Relaxed structures: ZnN6

In ZnN6, one Zn atom in 4 was replaced by Al or In. All runs used one cell of 28 atoms, in which the atoms and the lattice relaxed.

ZnN6 (P1), relaxed in r2SCAN:
28
Lattice="-5.4849 -2.8171 0.1796 -2.3925 2.8147 -6.3019 3.0918 -5.6356 -6.485" pbc="T T T"
N -2.148 -4.511 -11.775
N -2.374 -4.625 -10.584
N -1.244 -1.792 -10.641
N 0.866 -4.707 -9.626
N -2.561 -4.706 -9.466
N -0.847 -1.842 -9.545
N 0.68 -4.623 -8.509
N -0.451 -1.789 -8.45
N -4.805 -1.806 -8.327
N 0.455 -4.508 -7.317
N -5.029 -1.692 -7.136
Zn -0.631 -2.859 -6.802
Zn -6.115 -0.042 -6.621
N -2.393 -6.015 -6.303
N -2.392 -4.882 -6.303
N -2.392 -3.659 -6.304
N -2.392 -0.381 -6.301
N -2.392 0.752 -6.301
N -2.392 1.975 -6.302
Zn 1.331 -5.675 -5.987
Zn -4.154 -2.859 -5.805
N 0.245 -1.692 -5.471
N 0.019 -1.806 -4.28
N -4.336 -1.79 -4.157
N -0.168 -1.887 -3.163
N -2.226 -4.705 -3.143
N -3.939 -1.84 -3.062
N -3.543 -1.787 -1.967

ZnN6 (P1), relaxed in r2SCAN+D4:
28
Lattice="-5.4452 -2.7867 0.1445 -2.4152 2.7868 -6.2542 3.0305 -5.5744 -6.3991" pbc="T T T"
N -2.219 -4.458 -11.643
N -2.448 -4.569 -10.453
N -1.316 -1.742 -10.542
N -0.9 -1.793 -9.454
N -2.635 -4.649 -9.335
N 0.648 -4.568 -8.455
N -0.484 -1.742 -8.366
N -4.798 -1.781 -8.311
N 0.42 -4.458 -7.265
N -5.025 -1.671 -7.121
Zn -0.666 -2.823 -6.731
Zn -6.112 -0.036 -6.587
N -2.414 -5.996 -6.254
N -2.415 -4.863 -6.254
N -2.415 -3.643 -6.254
N -2.415 -0.422 -6.254
N -2.415 0.711 -6.254
N -2.415 1.931 -6.254
Zn 1.283 -5.61 -5.922
Zn -4.163 -2.823 -5.777
N 0.196 -1.671 -5.388
N -0.033 -1.782 -4.198
N -4.347 -1.741 -4.143
N -2.195 -4.647 -3.174
N -2.196 0.927 -3.174
N -0.22 -1.861 -3.081
N -3.93 -1.793 -3.055
N -3.514 -1.742 -1.967

Al substituting for Zn in ZnN6 (P1), 1 in 4, relaxed in r2SCAN (doubtful: the cells may differ in a second way, such as a distortion that only some of them made, so their differences needn't come from the stated change):
28
Lattice="-5.7252 -2.5061 -0.002 -2.7326 2.5199 -6.5855 2.979 -4.9575 -6.5247" pbc="T T T"
N -2.703 -3.822 -12.184
N -2.908 -3.918 -10.99
N -1.579 -1.407 -10.897
N -3.067 -3.989 -9.865
N -1.277 -1.499 -9.788
N 0.628 -3.967 -9.721
N -5.256 -1.52 -8.68
N -0.957 -1.507 -8.662
N 0.379 -3.857 -8.622
N -5.498 -1.432 -7.492
N 0.104 -3.731 -7.434
Al -1.188 -2.277 -6.98
Zn -6.794 0.147 -7.015
N -2.747 -5.831 -6.579
N -2.607 -4.676 -6.587
N -2.653 -3.457 -6.55
N -2.642 -0.897 -6.559
N -2.665 0.283 -6.584
N -2.732 1.472 -6.598
Zn 1.306 -4.8 -6.141
Zn -4.356 -2.362 -6.14
N -0.036 -1.493 -5.682
N -0.288 -1.521 -4.486
N -4.666 -1.554 -4.366
N -0.456 -1.526 -3.367
N -4.224 -1.567 -3.286
N -2.333 -4.106 -3.215
N -3.792 -1.496 -2.207

Al substituting for Zn in ZnN6 (P1), 1 in 4, relaxed in PBEsol (doubtful: it relaxed to a cell whose proportions differ from the given one's by over 8%):
28
Lattice="-5.7112 -2.4981 -0.0253 -2.7527 2.5118 -6.6651 2.9471 -4.9459 -6.5828" pbc="T T T"
N -2.744 -3.803 -12.358
N -2.954 -3.917 -11.163
N -1.622 -1.414 -11.014
N -3.121 -4.001 -10.033
N -5.061 -1.603 -9.878
N -1.314 -1.512 -9.901
N 0.622 -3.982 -9.778
N -5.266 -1.527 -8.754
N -0.989 -1.528 -8.771
N 0.365 -3.858 -8.675
N -5.521 -1.426 -7.566
N 0.086 -3.717 -7.488
Al -1.21 -2.256 -7.064
Zn -6.803 0.169 -7.129
N -2.763 -5.82 -6.651
N -2.643 -4.657 -6.662
N -2.668 -0.889 -6.656
N -2.69 0.296 -6.671
N -2.75 1.488 -6.677
N -2.684 -3.436 -6.632
Zn 1.285 -4.76 -6.183
Zn -4.373 -2.328 -6.211
N -0.061 -1.47 -5.759
N -0.316 -1.515 -4.562
N -4.656 -1.564 -4.428
N -0.493 -1.531 -3.436
N -4.225 -1.581 -3.339
N -3.802 -1.512 -2.25

Al substituting for Zn in ZnN6 (P1), 1 in 4, relaxed in r2SCAN+D4 (doubtful: the cells may differ in a second way, such as a distortion that only some of them made, so their differences needn't come from the stated change):
28
Lattice="-5.6944 -2.5018 -0.0573 -2.7853 2.5242 -6.5027 2.8969 -4.9421 -6.3756" pbc="T T T"
N -2.827 -3.804 -11.969
N -3.014 -3.898 -10.773
N -1.726 -1.375 -10.727
N -3.154 -3.965 -9.645
N 0.536 -3.943 -9.622
N -1.37 -1.469 -9.636
N -5.298 -1.511 -8.632
N 0.305 -3.839 -8.519
N -0.993 -1.484 -8.527
N -5.529 -1.423 -7.443
N 0.045 -3.718 -7.328
Al -1.246 -2.27 -6.858
Zn -6.819 0.149 -6.949
N -2.798 -5.821 -6.491
N -2.648 -4.667 -6.495
N -2.708 -3.448 -6.454
N -2.699 -0.893 -6.46
N -2.723 0.286 -6.491
N -2.788 1.474 -6.512
Zn -4.413 -2.366 -6.087
Zn 1.224 -4.79 -6.038
N -0.11 -1.487 -5.555
N -0.352 -1.513 -4.359
N -4.729 -1.538 -4.324
N -2.334 -4.1 -3.252
N -4.234 -1.551 -3.269
N -0.509 -1.515 -3.238
N -3.747 -1.486 -2.212

Al substituting for Zn in ZnN6 (P1), 1 in 4, relaxed in HSE06 (doubtful: the cells may differ in a second way, such as a distortion that only some of them made, so their differences needn't come from the stated change):
28
Lattice="-5.8276 -2.517 -0.0282 -2.8026 2.5105 -6.7525 3.0018 -4.9772 -6.6826" pbc="T T T"
N -2.801 -3.839 -12.545
N -3.023 -3.97 -11.361
N -1.618 -1.468 -11.122
N -3.206 -4.074 -10.253
N -5.141 -1.654 -9.954
N -1.344 -1.549 -10.013
N 0.621 -4.008 -9.839
N -1.053 -1.561 -8.884
N 0.361 -3.876 -8.756
N -5.346 -1.561 -8.848
N -5.598 -1.447 -7.669
N 0.078 -3.725 -7.577
Al -1.236 -2.272 -7.17
Zn -6.911 0.14 -7.235
N -2.809 -5.799 -6.753
N -2.685 -4.654 -6.764
N -2.698 -0.863 -6.75
N -2.724 0.308 -6.764
N -2.785 1.49 -6.768
N -2.715 -3.438 -6.734
Zn 1.302 -4.793 -6.265
Zn -4.45 -2.368 -6.299
N -0.089 -1.49 -5.865
N -0.362 -1.535 -4.678
N -4.72 -1.633 -4.477
N -0.562 -1.557 -3.573
N -4.314 -1.627 -3.393
N -3.918 -1.548 -2.309

In substituting for Zn in ZnN6 (P1), 1 in 4, spin-polarized, relaxed in r2SCAN:
28
Lattice="-5.4714 -2.9333 0.765 -1.7364 2.9473 -6.4397 3.5735 -5.5555 -6.9689" pbc="T T T"
N -0.965 -4.275 -12.091
N 0.288 -1.502 -11.106
N -1.253 -4.335 -10.91
N 0.664 -1.613 -10.006
N 1.693 -4.738 -9.826
N -1.518 -4.378 -9.802
N -3.769 -1.686 -9.066
N 1.005 -1.663 -8.887
N 1.306 -4.649 -8.761
N -4.108 -1.693 -7.983
N 0.867 -4.528 -7.631
In -0.52 -2.69 -7.439
N -4.485 -1.671 -6.824
N -1.85 -0.182 -6.467
N -1.796 0.952 -6.476
N -1.765 2.172 -6.469
Zn -5.509 0.039 -6.357
N -1.926 -6.092 -6.26
Zn 1.829 -5.571 -6.248
N -1.976 -4.965 -6.118
N -1.993 -3.754 -5.99
N 0.657 -1.696 -5.805
Zn -3.763 -2.965 -5.494
N 0.356 -1.846 -4.634
N -4.053 -1.855 -3.874
N 0.096 -1.988 -3.536
N -3.8 -1.932 -2.737
N -3.541 -1.901 -1.602

In substituting for Zn in ZnN6 (P1), 1 in 4, spin-polarized, relaxed in r2SCAN+D4:
28
Lattice="-5.4062 -2.9089 0.7746 -1.6894 2.9151 -6.3614 3.5555 -5.5185 -6.9164" pbc="T T T"
N -0.906 -4.261 -11.938
N 0.338 -1.474 -10.995
N -1.216 -4.313 -10.765
N 0.722 -1.588 -9.898
N 1.726 -4.694 -9.775
N -1.503 -4.351 -9.663
N -3.68 -1.661 -9.01
N 1.065 -1.644 -8.78
N 1.326 -4.612 -8.714
N -4.025 -1.681 -7.927
N 0.874 -4.5 -7.588
In -0.504 -2.666 -7.378
N -4.405 -1.675 -6.771
N -1.749 0.901 -6.367
N -1.721 2.12 -6.383
N -1.805 -0.233 -6.333
Zn -5.419 0.023 -6.269
N -1.873 -6.083 -6.21
Zn 1.823 -5.533 -6.195
N -1.908 -4.957 -6.055
N -1.915 -3.747 -5.909
N 0.681 -1.707 -5.731
Zn -3.683 -2.957 -5.43
N 0.361 -1.843 -4.564
N -4.012 -1.814 -3.843
N 0.084 -1.973 -3.469
N -3.753 -1.891 -2.706
N -3.489 -1.861 -1.573

In substituting for Zn in ZnN6 (P1), 1 in 4, spin-polarized, relaxed in HSE06:
28
Lattice="-5.589 -3.0258 0.6769 -1.9238 3.069 -6.6611 3.5111 -5.7014 -7.0496" pbc="T T T"
N -1.25 -4.351 -12.48
N -0.085 -1.592 -11.373
N -1.479 -4.441 -11.29
N 0.321 -1.683 -10.288
N -1.683 -4.509 -10.183
N 1.559 -4.884 -9.946
N -3.971 -1.801 -9.238
N 0.7 -1.723 -9.19
N 1.205 -4.77 -8.883
N -4.31 -1.748 -8.166
N 0.801 -4.622 -7.743
In -0.623 -2.808 -7.577
N -4.684 -1.666 -7.011
N -2.039 0 -6.956
N -1.983 1.118 -6.849
N -1.935 2.33 -6.726
Zn -5.732 0.073 -6.64
Zn 1.741 -5.727 -6.362
N -2.084 -6.128 -6.23
N -2.169 -5.004 -6.177
N -2.221 -3.791 -6.144
N 0.455 -1.646 -5.986
Zn -4.017 -3.005 -5.678
N 0.175 -1.844 -4.818
N -4.2 -1.988 -3.971
N -0.074 -2.022 -3.734
N -3.932 -2.063 -2.846
N -3.66 -2.045 -1.722
